Relaxed point defects in MnGeN2 (Pna21)

Each is one defect in a periodic cell, named by the atoms that it adds and removes. Nearby atoms may have rearranged, and its site needn't be the most stable one. Unless it was free, the lattice is the bulk crystal's, which may come from another functional.

One interstitial Se atom (Ge16Mn16N32Se), relaxed in r2SCAN with the lattice free:
65
Lattice="5.4742 -6.6742 5.3095 5.4556 -6.6681 -5.2833 5.5228 6.7305 -5.2907" pbc="T T T"
Mn 10.543 -0.792 -7.878
N 7.971 0.768 -6.139
N 10.494 -3.878 -5.924
N 7.646 -2.275 -5.778
N 10.399 -0.883 -5.775
Mn 11.413 -5.795 -5.477
Mn 5.913 -5.867 -5.294
Mn 8.542 -4.143 -5.273
Mn 14.202 -4.068 -5.261
Ge 5.857 -2.513 -5.292
Mn 8.72 2.525 -5.286
Ge 5.905 4.186 -5.297
Ge 11.334 -2.403 -5.232
Ge 8.6 -0.736 -5.237
Se 5.642 0.216 -3.879
N 8.54 -7.376 -3.405
N 14.067 -7.387 -3.382
N 5.805 -2.782 -3.432
N 11.314 -2.578 -3.383
N 5.837 4.112 -3.418
N 8.631 -0.603 -3.348
N 6.035 -5.779 -3.178
N 11.517 -5.668 -3.158
N 8.73 -4.294 -3.181
N 14.297 -4.291 -3.182
N 8.922 2.448 -3.169
N 3.339 2.37 -3.144
Mn 7.759 -9.192 -2.658
Mn 10.512 -7.533 -2.744
Ge 13.364 -5.82 -2.701
Ge 10.52 -4.089 -2.705
Mn 7.75 -2.434 -2.664
Mn 13.273 -9.145 -2.573
Ge 7.82 -5.846 -2.628
Ge 5.086 -4.276 -2.636
Mn 10.62 -0.757 -2.611
Mn 4.592 -1.404 -2.516
Ge 8.077 0.949 -2.478
N 6.265 1.307 -2.519
Ge 5.062 2.711 -2.498
N 10.663 -10.735 -0.759
N 7.873 -5.982 -0.759
Mn 11.35 -5.878 -0.809
N 5.175 -4.05 -0.768
N 10.597 -3.942 -0.836
N 2.432 0.665 -0.778
N 10.279 -7.789 -0.678
N 7.573 -9.072 -0.559
N 8.077 0.744 -0.63
N 2.182 -2.408 -0.501
N 7.712 -2.342 -0.544
N 4.925 -1.014 -0.509
N 10.474 -0.952 -0.517
Ge 8.534 -7.559 -0.028
Mn 5.908 -5.842 0.031
Mn 8.7 -4.194 0.029
Ge 5.933 -2.518 0.001
Ge 3.132 -0.863 0.019
Ge 8.701 -0.851 0.042
N 8.333 -7.49 1.851
N 5.901 -2.639 1.869
N 6.081 -5.68 2.121
Mn 7.732 -9.27 2.71
Ge 7.857 -5.861 2.661
Ge 5.172 -4.149 2.659
